Relaxed structures from a DFT study of the aqueous cleavage of the Ge-H bond of Ge(OH)3-H by HF; 3 further explicit waters

They can include metastable forms and fragments. Learned potentials proposed many of the starting structures.

The reactants' complex (1 F, 1 Ge, 11 H and 6 O atoms, singlet), relaxed in B3LYP-D4 in a continuum of water:
19
pbc="F F F"
O -0.679 1.533 -1.3
Ge 0.185 0.208 -2.154
O -0.714 -1.266 -1.616
O 1.825 0.215 -1.483
H 0.232 0.344 -3.669
F -1.999 -0.429 2.196
O 1.68 -0.003 1.244
O -0.384 -1.785 1.041
O -0.368 1.762 1.453
H -1.599 1.64 -1.594
H -0.531 -2.037 -2.179
H -1.326 -1.036 1.698
H 2.423 0.089 1.859
H 1.844 0.132 -0.495
H 1.04 0.729 1.45
H 0.463 -1.298 1.194
H -0.545 -1.675 0.068
H -1.031 1.139 1.809
H -0.518 1.738 0.48

The products' complex (1 F, 1 Ge, 11 H and 6 O atoms, singlet), relaxed in B3LYP-D4 in a continuum of water:
19
pbc="F F F"
O 1.262 -1.275 0.01
Ge 0.766 -0.105 -1.246
O -0.954 -1.144 -1.268
O -0.178 1.347 -0.749
H 1.609 0.839 2.073
F 2.371 0.799 -1.232
O 0.861 -0.505 -2.986
O -1.419 1.157 1.711
O -2.147 -1.342 0.997
H 2.155 -1.062 0.325
H -1.434 -1.245 -0.366
H 0.4 2.127 -0.73
H -1.609 -0.817 -1.908
H 1.649 -0.095 -3.377
H -1.73 -2.017 1.555
H -0.947 1.29 0.854
H -0.723 1.203 2.384
H -1.906 -0.468 1.406
H 1.973 1.313 2.545

An intermediate (1 F, 1 Ge, 11 H and 6 O atoms, singlet), relaxed in B3LYP-D4 in a continuum of water:
19
pbc="F F F"
O -1.729 0.8 -0.614
Ge -0.163 1.643 -0.94
O 0.309 1.331 1.063
O 1.243 0.554 -1.248
H 0 3.131 -0.667
F -0.533 1.814 -2.754
O 2.159 -1.706 0.021
O 0.3 -1.1 1.952
O -2.096 -1.582 0.71
H -2.267 0.791 -1.424
H 0.287 0.379 1.441
H 1.345 0.424 -2.205
H -0.215 1.883 1.666
H 3.079 -1.556 0.288
H 1.889 -0.88 -0.447
H 0.999 -1.455 1.352
H -0.553 -1.42 1.566
H -2.071 -2.299 0.058
H -1.983 -0.753 0.184

An intermediate (1 F, 1 Ge, 11 H and 6 O atoms, singlet), relaxed in B3LYP-D4 in a continuum of water:
19
pbc="F F F"
O -0.149 1.664 0.461
Ge -1.596 0.539 0.593
O -1.279 0.049 -1.209
O -1.213 -1.152 1.178
H -3.041 1.01 0.404
F -1.683 1.073 2.446
O 1.398 -1.815 0.81
O 1.966 0.425 -0.288
O 0.967 -0.048 -2.579
H -0.032 2.117 1.312
H -1.995 -0.512 -1.542
H -1.358 -1.188 2.138
H 0.057 -0.008 -2.154
H 0.434 -1.638 0.983
H 1.796 -1.97 1.681
H 1.842 -0.483 0.183
H 1.177 0.99 0.055
H 1.004 0.696 -3.2
H 1.707 0.251 -1.271
